Relaxed structures: amorphous SiO2/HfO2 with an oxide layer of 75% Ba and 25% Tl

Each slab has the added oxide between SiO2 below and HfO2 above. Learned potentials melted, quenched and relaxed it. DFT then relaxed only its middle, for up to 12 steps.

A slab (Ba6Hf24O103Si24Tl2), relaxed in r2SCAN:
159
Lattice="10.5 0 0 0 10.5 0 0 0 31" pbc="T T F"
O 4.485 0.013 5.431
O 4.401 7.62 5.493
O 4.502 2.638 5.977
Si 3.951 9.093 6.029
O 2.312 8.982 6.071
O 3.802 5.15 6.173
Si 5.057 1.201 6.428
O 6.688 1.162 6.593
O 2.048 3.235 6.805
Si 3.596 3.694 6.821
Si 4.222 6.594 6.774
O 0.42 6.954 7.207
Si 1.615 8.083 7.28
O 10.227 4.294 7.43
O 8.996 0.065 7.479
O 5.656 6.439 7.516
O 4.698 9.013 7.493
O 8.428 6.353 7.706
O 2.917 7.122 7.689
Si 7.608 0.792 7.909
O 4.47 0.941 7.945
Si 0.862 3.185 7.905
Si 9.959 5.845 7.946
O 0.477 1.61 8.088
O 0.916 9.347 8.081
Si 10.395 0.1 8.342
O 4.059 3.789 8.369
Si 6.963 6.134 8.408
Si 5.059 10.08 8.641
O 6.933 4.547 8.699
O 8.03 2.126 8.78
O 6.671 10.283 8.807
O 1.39 3.783 9.332
O 10.304 6.023 9.524
Si 7.527 3.402 9.713
Si 3.025 3.525 9.652
O 7.001 7.068 9.744
O 10.067 10.43 9.934
O 4.3 10.031 10.07
O 9.005 3.869 10.227
O 3.293 2.067 10.287
O 3.173 4.663 10.817
Si 9.739 5.16 10.782
Tl 4.298 7.349 10.846
O 6.55 3.274 10.939
Si 3.938 0.806 11.117
Si 7.674 7.329 11.237
O 8.503 8.768 11.255
Si 9.909 9.609 11.316
O 8.731 6.138 11.598
O 0.45 4.624 11.703
O 0.638 8.636 11.661
Si 1.987 5.01 11.923
O 5.218 1.165 11.963
O 2.796 0.253 12.122
O 2.022 6.575 12.128
O 6.475 7.446 12.268
O 9.806 0.19 12.553
Si 1.27 7.801 12.942
Ba 5.375 3.422 13.035
O 2.549 4.201 13.197
Ba 6.526 9.851 13.208
O 0.716 2.304 13.427
O 2.701 8.482 13.392
Si 2.92 10.077 13.626
Si 0.191 0.828 13.769
O 0.254 7.518 14.114
Si 1.587 3.409 14.286
O 1.468 10.474 14.304
O 4.231 10.329 14.456
O 9.788 0.797 15.103
O 2.777 2.625 15.081
O 0.613 4.342 15.109
O 7.314 10.351 15.514
O 7.955 2.454 15.835
Si 8.393 0.897 15.995
Ba 9.26 6.376 16.02
O 6.754 5.389 16.171
Tl 2.516 6.525 16.285
O 5.056 2.556 16.52
Si 3.423 2.594 16.621
O 4.617 7.432 16.71
Ba 5.178 10.012 17.048
Hf 6.822 3.617 17.058
Ba 0.889 9.77 17.067
O 2.753 1.232 17.242
Ba 0.121 2.999 17.221
O 2.862 4.04 17.193
O 9.021 0.633 17.475
Hf 5.946 6.533 17.742
O 7.436 7.793 17.836
O 8.579 4.516 17.972
O 5.569 4.554 18.49
O 0.788 4.986 18.621
O 9.983 7.829 18.647
O 7.324 2.503 18.778
O 0.595 1.024 19.008
O 2.711 9.471 18.994
O 3.477 2.678 19.158
Hf 2.653 4.493 19.234
O 2.547 6.594 19.279
O 4.884 0.66 19.4
O 7.353 9.96 19.365
Hf 8.969 0.884 19.545
Hf 2.608 0.88 19.59
O 5.074 7.444 19.578
Hf 0.538 6.649 19.75
Hf 5.434 2.708 19.777
Hf 8.202 8.163 19.76
Hf 8.349 4.269 19.945
O 7.468 6.194 19.928
Hf 3.318 8.152 20.426
O 9.45 2.543 20.656
O 4.091 4.827 20.735
O 9.51 9.884 20.746
O 9.94 5.287 20.819
Hf 6.007 10.193 20.898
O 6.741 1.554 20.967
O 1.718 3.591 20.951
O 6.588 4.039 21.008
Hf 5.706 6.07 21.04
O 1.416 7.874 21.206
O 1.739 0.76 21.452
O 6.89 8.308 21.478
O 4.311 2.267 21.561
O 4.038 9.873 21.565
O 9.414 7.504 21.771
Hf 0.477 2.297 22.13
O 4.106 7.223 22.15
Hf 3.188 3.94 22.431
Hf 0.014 9.222 22.562
Hf 0.123 5.832 22.739
O 6.71 0.188 22.819
Hf 5.923 2.281 22.781
O 6.623 5.975 22.797
O 2.165 5.558 22.964
Hf 3.069 0.467 23.199
O 10.258 3.892 23.245
O 10.217 0.724 23.341
Hf 7.931 7.51 23.28
O 2.316 2.395 23.371
O 7.738 2.599 23.537
O 4.95 4.019 23.473
O 1.783 9.522 23.502
O 0.697 7.433 23.75
Hf 2.788 7.591 23.754
O 8.873 9.19 23.898
O 4.785 1.21 24.023
O 8.994 5.932 23.986
Hf 5.824 9.775 24.436
Hf 8.507 0.848 24.457
Hf 5.592 5.732 24.496
O 3.905 9.324 24.454
O 6.39 7.803 24.606
Hf 8.631 3.975 24.671
O 3.838 6.464 24.998
O 6.977 4.734 25.47
O 7.064 0.156 25.627
O 9.229 2.319 25.576

A slab (Ba6Hf24O103Si24Tl2), relaxed in r2SCAN:
159
Lattice="10.5 0 0 0 10.5 0 0 0 30" pbc="T T F"
O 0.985 2.749 5.467
O 1.237 5.369 5.594
O 4.037 5.784 5.665
O 2.121 0.061 5.841
O 10.129 0.573 5.842
O 2.299 7.861 5.819
O 9.185 4.072 6.05
Si 2.515 6.272 6.142
O 8.583 8.67 6.146
Si 1.067 1.28 6.176
O 7.373 2.01 6.229
Si 0.334 4.105 6.164
O 6.572 4.59 6.153
O 6.233 7.219 6.213
Si 5.492 5.781 6.479
Si 7.741 3.559 6.681
Si 1.964 9.177 6.716
O 6.373 9.893 6.686
Si 7.108 8.425 6.845
Si 9.562 9.841 6.754
Si 7.122 0.737 7.244
O 0.416 9.106 7.266
O 1.441 1.63 7.745
O 8.574 0.166 7.771
O 0.587 4.054 7.765
O 2.531 6.176 7.759
O 5.068 5.57 8.039
O 2.905 9.26 8.042
O 7.752 3.458 8.336
O 3.155 3.699 8.309
O 7.347 8.009 8.405
O 6.284 1.317 8.5
Si 1.657 3.068 8.481
Si 3.575 5.255 8.594
Si 6.762 2.624 9.37
Si 2.596 9.37 9.618
Si 7.894 7.74 9.89
O 1.142 8.716 9.879
O 1.384 2.763 10.061
O 5.536 3.279 10.094
O 3.423 5.763 10.147
O 2.574 0.41 10.271
O 8.569 6.3 10.28
O 3.742 8.458 10.306
O 8.989 8.858 10.274
O 10.482 0.445 10.479
O 7.715 1.918 10.53
Si 1.278 1.318 10.837
O 6.584 7.868 10.809
Si 10.424 9.339 10.757
Si 3.543 7.069 11.128
O 9.018 3.984 11.493
Si 8.606 5.544 11.74
Ba 4.677 1.589 11.804
Si 8.257 2.59 11.885
O 2.186 7.189 12.011
O 6.894 5.562 12.139
O 4.699 6.891 12.24
Si 6.283 7.203 12.253
O 0.285 8.965 12.295
O 1.274 1.733 12.407
O 9.147 1.517 12.671
O 6.988 3.009 12.824
O 4.542 3.9 12.941
Ba 1.39 4.644 12.852
O 9.47 6.147 12.905
Si 1.786 8.543 12.921
O 2.848 9.697 12.975
Si 6.054 4.333 13.193
O 6.921 8.006 13.417
Si 10.495 1.655 13.633
O 10.474 3.097 14.301
O 1.45 7.952 14.398
O 0.155 0.371 14.55
O 6.374 4.924 14.613
Ba 9.148 8.5 14.715
O 1.983 5.421 15.112
Tl 5.83 1.4 15.436
Tl 5.45 8.519 15.389
Si 1.772 6.89 15.68
Ba 2.308 10.301 15.796
Ba 8.686 4.712 15.876
Ba 4.311 4.663 16.162
O 3.716 1.994 16.41
O 3.17 7.386 16.394
O 7.317 7.495 16.354
O 0.358 7.167 16.455
O 6.825 2.926 16.765
O 1.768 0.832 18.246
O 9.142 3.44 18.216
O 5.408 6.18 18.218
O 5.312 8.722 18.158
O 9.013 8.684 18.19
O 8.997 0.932 18.33
O 5.505 1.036 18.349
O 8.913 6.127 18.274
Hf 7.212 7.523 18.308
O 1.898 8.697 18.251
Hf 3.566 1.996 18.378
O 1.936 6.141 18.369
Hf 7.341 2.167 18.504
O 1.904 3.337 18.482
Hf 0.155 7.468 18.533
Hf 3.628 7.507 18.533
Hf 0.194 2.226 18.814
O 4.361 3.692 19.007
O 7.117 3.718 19.77
Hf 8.917 4.826 19.805
Hf 1.849 4.863 19.834
Hf 1.898 10 19.845
Hf 8.912 10.006 19.801
Hf 5.441 10.064 19.779
Hf 5.515 5.029 19.861
O 7.157 8.937 19.887
O 0.165 8.891 20.083
O 3.664 8.886 20.06
O 3.61 0.94 20.226
O 0.133 3.663 20.231
O 0.177 6.168 20.233
O 0.193 0.921 20.335
O 7.211 0.924 20.294
O 3.668 6.09 20.272
O 7.225 6.223 20.256
O 8.93 10.271 21.946
O 1.918 5.02 21.955
O 5.427 5.025 21.951
O 8.925 5.024 21.957
O 1.92 10.268 21.953
O 5.429 10.271 21.951
O 5.425 2.296 22.143
O 8.924 2.299 22.145
O 1.933 7.545 22.15
O 5.432 7.548 22.141
O 8.935 7.546 22.149
O 1.923 2.292 22.153
Hf 0.172 1.178 22.436
Hf 3.675 1.181 22.438
Hf 7.177 1.18 22.432
Hf 0.182 6.429 22.443
Hf 3.682 6.431 22.436
Hf 7.181 6.431 22.437
Hf 1.923 3.763 23.538
Hf 5.427 3.765 23.532
Hf 8.924 3.764 23.538
Hf 1.933 9.014 23.538
Hf 5.434 9.013 23.533
Hf 8.935 9.017 23.534
O 0.176 5.053 23.915
O 3.674 5.055 23.904
O 7.173 5.057 23.91
O 0.176 10.303 23.907
O 3.678 10.305 23.906
O 7.186 10.305 23.902
O 0.17 2.612 23.965
O 3.678 2.616 23.963
O 7.173 2.614 23.961
O 0.186 7.861 23.97
O 3.688 7.864 23.965
O 7.181 7.864 23.963

A slab (Ba6Hf24O103Si24Tl2), relaxed in r2SCAN:
159
Lattice="10.5 0 0 0 10.5 0 0 0 30" pbc="T T F"
O 3.092 10.142 5.443
O 5.09 1.649 5.46
O 2.459 2.173 5.476
O 7.808 2.2 5.725
O 2.63 7.328 5.75
Si 3.602 1.123 5.945
O 10.441 2.784 6.04
O 6.095 4.151 5.987
O 2.141 4.635 6.133
O 9.418 0.23 6.203
Si 6.279 2.517 6.177
O 0.182 6.115 6.195
Si 3.26 8.761 6.293
Si 1.507 3.139 6.372
Si 9.194 1.832 6.502
Si 1.749 6.162 6.526
O 4.846 8.746 6.516
O 8.343 5.433 6.632
O 9.32 8.074 6.76
O 6.265 6.781 6.932
Si 6.777 5.261 6.977
Si 9.443 6.507 7.131
O 7.219 9.412 7.055
Si 8.832 9.543 7.156
Si 6.088 8.315 7.423
O 3.617 1.126 7.576
O 6.202 2.205 7.776
O 2.619 8.9 7.771
O 1.699 2.822 7.967
O 8.988 1.961 8.126
O 1.749 6.509 8.133
O 6.53 4.688 8.477
Si 3.077 2.262 8.603
O 4.138 3.494 8.703
O 9.324 9.931 8.655
O 9.465 6.393 8.763
Si 2.61 7.685 8.845
Si 5.746 3.326 8.854
O 5.972 8.357 9.055
O 3.969 6.852 9.159
Si 9.249 0.901 9.338
O 1.312 8.077 9.833
Si 10.458 7.126 10.024
O 2.954 1.596 10.072
Si 5.002 7.662 10.128
O 0.044 1.279 10.235
O 7.995 0.961 10.348
O 6.114 2.957 10.358
O 3.943 8.739 10.726
O 9.215 7.933 10.77
O 0.334 5.911 10.937
Ba 8.287 4.992 11.06
O 5.704 6.773 11.27
Si 3.087 1.546 11.689
Si 0.048 2 11.722
O 10.241 3.532 11.773
Si 7.942 0.714 11.956
Si 5.834 2.809 11.99
O 4.173 2.692 12.148
O 3.637 0.204 12.348
O 1.602 1.829 12.304
Si 8.793 8.33 12.296
Si 3.742 9.098 12.323
O 7.88 9.658 12.284
O 6.56 1.398 12.449
Ba 1.898 4.918 12.499
O 9.366 1.236 12.59
O 6.53 4.01 12.693
O 2.382 8.432 12.847
Si 5.979 7.18 12.92
O 7.664 7.258 12.855
O 5.158 8.629 12.966
O 10.135 8.511 13.142
Si 1.085 8.141 13.89
O 5.449 6.243 14.038
O 1.085 6.545 14.103
Tl 8.424 4.244 14.772
O 1.205 9.004 15.219
Tl 3.799 8.799 16.054
Ba 0.804 1.014 16.42
Ba 5.089 5.458 16.523
O 10.167 3.582 16.614
Ba 5.162 1.751 16.702
O 7.262 3.568 16.722
Ba 0.594 6.374 16.666
O 3.235 3.5 16.869
O 3.125 0.299 17.198
O 3.049 6.834 17.205
Hf 8.825 3.464 17.972
O 9.387 1.44 18.35
O 9.279 5.502 18.513
O 6.607 5.874 18.637
O 6.736 1.311 18.667
Hf 2.7 3.541 18.736
O 9.412 8.739 18.695
O 1.55 1.738 18.806
O 1.495 5.31 18.834
O 4.139 8.764 18.849
O 6.909 8.799 18.843
O 1.646 8.782 18.896
O 4.137 2.168 19.224
O 4.044 5 19.249
Hf 2.97 7.034 19.206
Hf 8.155 7.109 19.2
Hf 8.199 10.436 19.169
Hf 2.95 10.476 19.17
O 9.597 3.464 20.051
Hf 5.707 1.689 20.349
Hf 0.245 1.782 20.334
Hf 0.176 5.221 20.336
Hf 5.669 5.402 20.336
Hf 0.278 8.758 20.359
Hf 5.515 8.792 20.354
O 4.444 0.033 20.578
O 9.621 0.04 20.586
O 9.614 7 20.612
O 4.441 7.061 20.643
O 1.626 0.041 20.819
O 1.576 3.519 20.798
O 6.505 3.55 20.752
O 1.617 7.024 20.82
O 6.972 0.003 20.857
O 6.964 7.057 20.872
O 0.459 1.786 22.482
O 5.708 1.781 22.494
O 0.454 5.282 22.483
O 5.704 5.276 22.496
O 0.456 8.784 22.484
O 5.705 8.772 22.495
O 2.988 1.781 22.678
O 8.237 1.779 22.688
O 2.984 5.285 22.68
O 8.231 5.276 22.696
O 2.986 8.784 22.68
O 8.234 8.778 22.691
Hf 1.871 0.033 22.964
Hf 7.123 0.028 22.978
Hf 1.871 3.532 22.961
Hf 7.12 3.526 22.983
Hf 1.87 7.033 22.964
Hf 7.12 7.027 22.982
Hf 4.454 1.779 24.075
Hf 9.712 1.78 24.073
Hf 4.453 5.28 24.076
Hf 9.711 5.277 24.075
Hf 4.453 8.78 24.076
Hf 9.71 8.779 24.074
O 0.505 0.035 24.439
O 5.749 0.029 24.445
O 0.507 3.532 24.44
O 0.506 7.031 24.441
O 3.307 0.031 24.498
O 8.564 0.031 24.504
O 3.307 3.532 24.491
O 5.75 3.527 24.455
O 8.564 3.526 24.508
O 3.307 7.034 24.496
O 5.75 7.025 24.455
O 8.566 7.031 24.504

A slab (Ba6Hf24O103Si24Tl2), relaxed in r2SCAN:
159
Lattice="10.5 0 0 0 10.5 0 0 0 30" pbc="T T F"
O 4.387 8.602 5.432
O 2.157 7.042 5.572
O 7.006 9.18 5.597
O 1.742 9.541 5.65
O 4.971 0.527 5.842
O 9.665 8.575 5.859
Si 2.89 8.423 6.007
Si 5.517 9.542 6.148
O 5.868 2.868 6.286
O 2.182 4.626 6.311
O 10.315 5.756 6.251
O 10.125 0.453 6.379
O 7.888 6.806 6.355
Si 8.16 8.385 6.43
O 8.047 4.34 6.456
Si 1.388 6 6.549
Si 0.329 9.527 6.469
O 3.144 2.26 6.594
Si 4.702 1.822 6.753
O 0.4 2.81 6.77
Si 8.85 5.644 6.92
Si 1.938 3.24 7.074
Si 7.188 3.207 7.178
O 8.286 2.009 7.333
Si 9.874 1.693 7.351
O 3.113 8.473 7.624
O 5.635 9.435 7.762
O 8.072 8.752 8.025
O 0.643 9.047 8.007
O 1.496 6.551 8.08
O 4.987 1.571 8.345
O 8.966 5.626 8.543
Si 1.843 8.073 8.548
O 6.578 3.609 8.648
O 1.97 3.516 8.659
O 10.328 1.296 8.836
Si 6.776 9.222 8.889
Si 5.477 2.644 9.48
O 6.319 7.959 9.773
O 7.186 10.357 9.942
Si 8.555 5.184 10.035
O 9.309 3.692 10.112
O 2.268 8.102 10.096
Si 10.133 2.269 10.176
O 4.038 3.049 10.163
Si 2.408 3.347 10.202
O 6.926 5.44 10.331
O 6.398 2.116 10.698
O 1.181 2.325 10.745
Si 6.142 6.805 10.879
O 9.108 1.294 10.958
Si 7.505 0.987 11.059
O 9.205 6.211 11.115
O 2.275 4.593 11.165
O 4.522 6.772 11.154
Si 3.179 7.69 11.506
Ba 0.446 9.319 11.898
O 2.05 6.79 12.307
O 6.948 7.133 12.25
O 3.363 9.049 12.29
O 7.414 0.669 12.632
Si 8.507 6.657 12.561
Si 1.9 5.179 12.659
O 0.37 4.701 12.991
O 9.325 7.849 13.196
O 8.968 2.766 13.347
Tl 5.177 3.928 13.38
O 9.983 0.269 13.546
O 8.392 5.318 13.476
Si 8.665 1.176 13.693
O 2.87 4.738 13.834
Si 9.557 4.214 13.856
Ba 4.455 10.476 14.531
O 8.055 0.884 15.133
O 9.847 4.163 15.414
Ba 9.178 9.03 15.466
O 5.4 3.804 15.653
O 5.769 8.969 15.955
O 0.895 7.712 16.24
Ba 1.773 4.239 16.309
O 3.282 1.968 16.44
O 2.707 9.796 16.392
Ba 5.277 6.227 16.697
Ba 8.418 2.552 16.933
Si 1.926 8.539 17.131
O 5.96 1.124 17.178
Hf 4.959 2.871 17.317
Tl 9.457 6.285 17.56
Hf 5.833 9.718 17.735
Hf 2.417 0.85 17.863
O 0.775 2.007 17.89
O 3.041 7.592 17.903
O 3.735 4.447 18.025
O 6.565 4.095 18.169
O 1.083 9.55 18.195
O 6.328 7.762 18.297
O 0.287 4.529 18.741
O 7.571 9.811 18.84
O 4.072 9.853 18.882
O 3.838 2.06 19.075
O 7.885 2.234 19.444
O 0.159 7.4 19.637
Hf 0.43 2.449 19.848
O 4.971 6.094 19.848
Hf 3.757 7.644 19.833
O 8.122 6.009 19.883
O 1.854 0.816 20.03
Hf 7.348 4.1 20.011
Hf 3.819 4.444 20.021
Hf 7.292 7.796 20.002
O 9.85 0.753 20.194
Hf 0.449 9.458 20.153
O 2.467 6.067 20.302
Hf 7.788 0.514 20.398
Hf 0.501 5.609 20.365
Hf 3.983 0.573 20.497
O 5.843 0.884 20.684
O 1.971 3.545 20.74
O 5.566 3.631 20.804
O 9.427 3.685 20.8
O 5.557 8.516 20.798
O 2.298 8.802 20.804
O 8.934 8.905 20.796
O 0.408 4.846 22.41
O 3.908 4.847 22.412
O 7.41 4.844 22.411
O 0.416 10.098 22.406
O 3.915 10.092 22.407
O 7.41 10.096 22.409
O 0.409 2.321 22.604
O 3.911 2.319 22.598
O 7.407 2.318 22.602
O 0.405 7.57 22.605
O 3.909 7.568 22.608
O 7.413 7.566 22.599
Hf 2.16 3.436 22.89
Hf 5.658 3.438 22.892
Hf 9.157 3.436 22.893
Hf 2.158 8.684 22.89
Hf 5.662 8.684 22.891
Hf 9.159 8.686 22.89
Hf 0.411 0.849 23.991
Hf 3.912 0.848 23.989
Hf 7.408 0.851 23.993
Hf 0.404 6.098 23.996
Hf 3.906 6.098 23.997
Hf 7.409 6.1 23.994
O 2.163 1.994 24.414
O 5.657 1.999 24.42
O 9.157 1.999 24.42
O 2.157 4.803 24.366
O 5.656 4.806 24.367
O 9.157 4.806 24.366
O 2.153 7.245 24.42
O 5.662 7.247 24.418
O 9.155 7.25 24.425
O 2.163 10.053 24.361
O 5.663 10.056 24.364
O 9.163 10.059 24.358

A slab (Ba6Hf24O103Si24Tl2), relaxed in r2SCAN:
159
Lattice="10.5 0 0 0 10.5 0 0 0 30" pbc="T T F"
O 1.002 2.716 5.491
O 2.278 7.878 5.513
O 2.104 0.169 5.554
O 9.487 4.816 5.608
O 1.642 5.239 5.62
O 3.65 2.209 5.756
O 10.461 9.365 5.816
Si 0.465 4.179 6.033
Si 2.14 1.703 6.106
Si 1.547 9.244 6.095
O 4.192 6.049 6.198
Si 2.596 6.413 6.218
O 9.032 7.354 6.199
O 7.857 9.764 6.162
O 6.905 5.936 6.256
O 5.622 3.816 6.355
O 6.033 1.217 6.528
Si 8.516 5.862 6.469
Si 9.152 8.893 6.627
Si 4.952 2.414 6.704
Si 5.515 5.344 6.871
Si 6.982 0.121 7.23
O 0.287 3.91 7.623
O 2.01 1.713 7.742
O 1.738 9.137 7.698
O 2.138 6.531 7.773
O 8.753 5.523 8.033
O 6.092 9.52 8.06
O 8.085 0.843 8.214
O 4.447 2.524 8.254
O 9.304 9.105 8.263
O 5.449 5.414 8.507
O 3.814 0.083 8.622
Si 2.284 7.912 8.595
Si 9.769 4.477 8.724
Si 3.244 1.565 8.784
O 3.886 8.082 8.844
Si 4.805 9.402 9.031
Si 8.898 10.366 9.227
O 8.918 3.485 9.626
Tl 7.369 7.288 9.567
O 0.185 5.337 9.771
O 1.476 7.665 9.975
O 9.92 0.794 10.059
Si 5.406 5.102 10.149
O 2.521 1.848 10.189
O 8.038 9.696 10.433
O 6.499 3.877 10.536
O 5.43 9.299 10.485
O 3.985 4.469 10.585
Si 0.9 6.368 10.789
Si 8.045 3.799 10.961
O 5.785 6.391 10.953
O 4.983 1.184 11.476
Si 9.628 1.374 11.572
Si 2.041 1.918 11.725
O 2.003 5.666 11.717
O 8.343 2.407 11.806
O 8.428 5.139 11.809
Si 5.285 10.189 11.824
O 0.434 2.23 11.9
O 10.334 6.926 11.866
Si 3.267 4.713 12.045
Si 8.084 9.504 12.048
O 2.752 3.177 12.44
O 8.154 7.941 12.432
O 9.271 0.054 12.52
O 2.139 0.484 12.469
Si 8.969 6.488 12.634
O 4.196 9.344 12.708
O 6.699 10.033 12.696
Ba 5.494 2.796 13.237
O 4.212 5.122 13.246
Si 3.162 10.31 13.548
O 4.066 0.989 14.168
O 9.051 6.229 14.188
O 2.507 9.386 14.692
Ba 4.957 7.877 15.018
Ba 0.365 7.895 15.51
Tl 3.914 4.31 16.153
Ba 8.242 4.752 16.358
Ba 8.043 0.735 16.474
Ba 3.255 0.851 16.47
O 5.396 6.049 16.695
O 5.867 2.646 16.819
O 5.371 9.715 16.751
O 9.872 2.65 16.902
O 10.132 6.157 17.139
O 10.058 9.708 17.081
O 4.052 7.893 18.496
O 1.621 0.924 18.575
Hf 0.338 2.674 18.572
O 4.297 4.299 18.623
O 1.613 4.381 18.587
O 6.87 0.748 18.675
O 4.335 0.995 18.709
O 6.856 4.57 18.662
Hf 5.31 6.189 18.702
O 6.668 7.877 18.659
Hf 5.337 9.576 18.717
Hf 5.598 2.674 18.786
O 1.184 7.922 18.79
Hf 0.246 9.838 18.915
Hf 0.277 5.96 18.955
O 9.661 1.219 19.378
O 9.651 4.097 19.372
O 9.104 6.416 20.016
O 9.093 9.385 19.977
Hf 2.908 4.335 20.235
Hf 2.764 7.903 20.171
Hf 7.988 0.713 20.282
Hf 2.913 0.968 20.266
Hf 7.972 4.6 20.273
O 3.921 6.161 20.299
Hf 7.792 7.894 20.288
O 3.912 9.624 20.316
O 4.108 2.671 20.515
O 7.042 2.657 20.543
O 1.502 2.651 20.664
O 1.447 6.101 20.721
O 6.62 6.161 20.724
O 6.633 9.641 20.721
O 1.426 9.734 20.708
O 2.611 0.911 22.372
O 7.858 0.907 22.359
O 2.615 4.409 22.378
O 7.861 4.414 22.362
O 2.612 7.904 22.371
O 7.86 7.906 22.366
O 0.087 0.91 22.561
O 5.332 0.9 22.56
O 0.088 4.407 22.566
O 5.337 4.403 22.569
O 0.086 7.908 22.559
O 5.335 7.901 22.566
Hf 6.448 2.652 22.843
Hf 6.449 9.653 22.849
Hf 1.205 2.658 22.86
Hf 1.206 6.157 22.857
Hf 6.454 6.153 22.854
Hf 1.203 9.657 22.851
Hf 9.114 0.907 23.945
Hf 9.115 4.407 23.948
Hf 9.118 7.907 23.948
Hf 3.867 0.899 23.956
Hf 3.87 4.4 23.962
Hf 3.867 7.899 23.957
O 2.575 2.652 24.335
O 7.823 2.659 24.311
O 2.575 6.159 24.333
O 7.825 6.158 24.327
O 2.576 9.656 24.323
O 7.823 9.663 24.317
O 5.019 2.647 24.379
O 10.263 2.656 24.381
O 5.019 6.149 24.384
O 10.265 6.159 24.375
O 5.018 9.649 24.381
O 10.264 9.657 24.374

A slab (Ba6Hf24O103Si24Tl2), relaxed in r2SCAN:
159
Lattice="10.5 0 0 0 10.5 0 0 0 29" pbc="T T F"
O 3.56 4.599 5.041
O 1.228 3.155 5.244
O 6.222 5.467 5.296
O 5.62 2.829 5.368
O 1.014 5.761 5.394
O 0.452 0.403 5.639
Si 5.069 4.354 5.688
Si 2.032 4.522 5.693
O 8.871 6.285 5.709
O 6.392 0.08 5.753
O 6.923 8.059 5.817
O 0.21 8.219 5.899
Si 7.275 6.494 6.051
Si 0.953 1.858 6.205
Si 10.4 6.647 6.196
Si 6.131 1.59 6.32
Si 7.186 9.444 6.631
Si 10.399 9.663 6.572
O 8.786 9.761 6.742
O 2.431 1.623 6.815
O 7.603 1.926 6.879
O 10.278 2.245 7.259
O 4.848 4.446 7.295
O 2.263 4.556 7.305
O 5.017 1.381 7.473
O 8.531 4.134 7.635
O 7.056 6.276 7.642
Si 8.781 2.547 7.767
O 0.083 6.417 7.806
Si 3.51 1.493 8.007
O 0.661 9.747 8.017
O 6.623 9.384 8.167
Si 3.548 4.322 8.264
Si 7.683 5.137 8.573
O 3.064 0.186 8.816
O 3.448 2.837 8.911
O 8.861 8.195 9.039
Si 9.842 6.895 9.18
O 8.794 2.276 9.42
O 6.503 4.446 9.426
O 3.437 5.295 9.519
Si 7.406 8.856 9.493
O 8.769 5.744 9.622
Ba 10.316 10.284 10.119
O 6.54 7.69 10.249
Si 3.308 10.189 10.348
O 0.42 7.194 10.368
O 3.27 8.554 10.361
O 7.724 10.067 10.447
Si 8.868 2.673 11.042
Si 6.266 4.273 10.998
Si 3.356 4.685 11.018
O 4.526 0.223 11.331
O 4.729 3.828 11.274
O 9.887 3.909 11.339
O 2.193 0.373 11.407
O 7.36 3.208 11.541
O 1.977 4.021 11.503
Si 3.413 7.651 11.721
Si 6.305 7.299 11.791
O 9.321 1.456 11.948
O 6.438 5.651 11.857
O 3.498 6.029 11.873
Si 0.51 7.448 12.01
O 4.892 7.947 12.293
Si 0.6 4.312 12.358
Tl 7.05 0.268 12.506
O 2.027 7.897 12.501
O 10.113 8.658 12.462
Si 3.469 0.699 12.604
O 0.32 5.936 12.642
O 7.355 7.866 12.862
O 3.68 2.16 13.143
Ba 0.482 0.255 13.718
O 0.505 3.648 13.808
O 3.124 10.173 13.791
Ba 4.741 4.273 14.232
Ba 8.499 5.207 14.21
Si 6.864 7.836 14.487
O 6.232 6.377 14.689
O 5.893 9.032 14.824
O 8.383 7.872 15.161
Tl 5.572 0.953 15.275
O 6.965 3.506 15.365
Ba 3.763 8.562 15.999
O 3.455 4.863 16.269
O 0.291 9.947 16.338
Ba 1.061 4.008 16.393
Hf 9.05 9.018 16.633
O 7.527 10.205 16.607
O 8.908 4.96 17.079
Hf 7.347 3.587 17.242
O 8.695 2.14 17.705
O 5.282 7.066 17.765
O 1.768 1.82 17.892
O 5.977 1.943 17.987
Hf 4.015 5.547 17.998
O 9.245 7.554 18.017
O 2.119 6.396 18.052
O 2.401 9.22 18.186
Hf 0.892 0.01 18.268
O 5.76 4.421 18.273
Hf 7.025 0.229 18.459
O 5.36 9.628 18.509
O 9.262 10.194 18.523
Hf 9.223 5.579 18.985
O 0.206 3.946 19.236
O 3.544 4.08 19.404
O 8.009 4.073 19.47
Hf 2.013 7.728 19.503
Hf 5.778 7.956 19.482
Hf 9.191 2.457 19.584
Hf 2.038 2.771 19.634
Hf 5.349 2.897 19.614
Hf 9.2 8.532 19.809
O 0.604 9.226 19.894
O 7.35 9.287 19.93
O 7.648 6.735 19.981
O 3.926 6.994 20.043
O 0.445 1.4 20.08
O 7.351 1.542 20.124
O 3.81 1.649 20.084
O 0.179 6.691 20.087
O 2.13 2.67 21.746
O 5.633 2.673 21.743
O 9.124 2.676 21.747
O 2.146 7.919 21.739
O 5.639 7.922 21.739
O 9.132 7.924 21.746
O 2.135 0.144 21.935
O 5.639 0.147 21.934
O 9.137 0.146 21.938
O 2.138 5.392 21.939
O 5.638 5.394 21.941
O 9.138 5.397 21.949
Hf 0.386 1.26 22.228
Hf 3.887 1.261 22.224
Hf 7.386 1.265 22.226
Hf 0.391 6.507 22.229
Hf 3.89 6.51 22.225
Hf 7.387 6.513 22.231
Hf 2.136 3.923 23.331
Hf 5.635 3.924 23.331
Hf 9.134 3.924 23.336
Hf 2.141 9.172 23.324
Hf 5.639 9.175 23.323
Hf 9.138 9.176 23.329
O 0.38 2.627 23.702
O 3.885 2.63 23.698
O 7.379 2.631 23.704
O 0.395 7.878 23.696
O 3.894 7.88 23.697
O 7.384 7.882 23.703
O 3.888 10.323 23.749
O 0.39 5.069 23.761
O 3.884 5.073 23.757
O 7.385 5.074 23.761
O 0.388 10.319 23.755
O 7.39 10.325 23.752
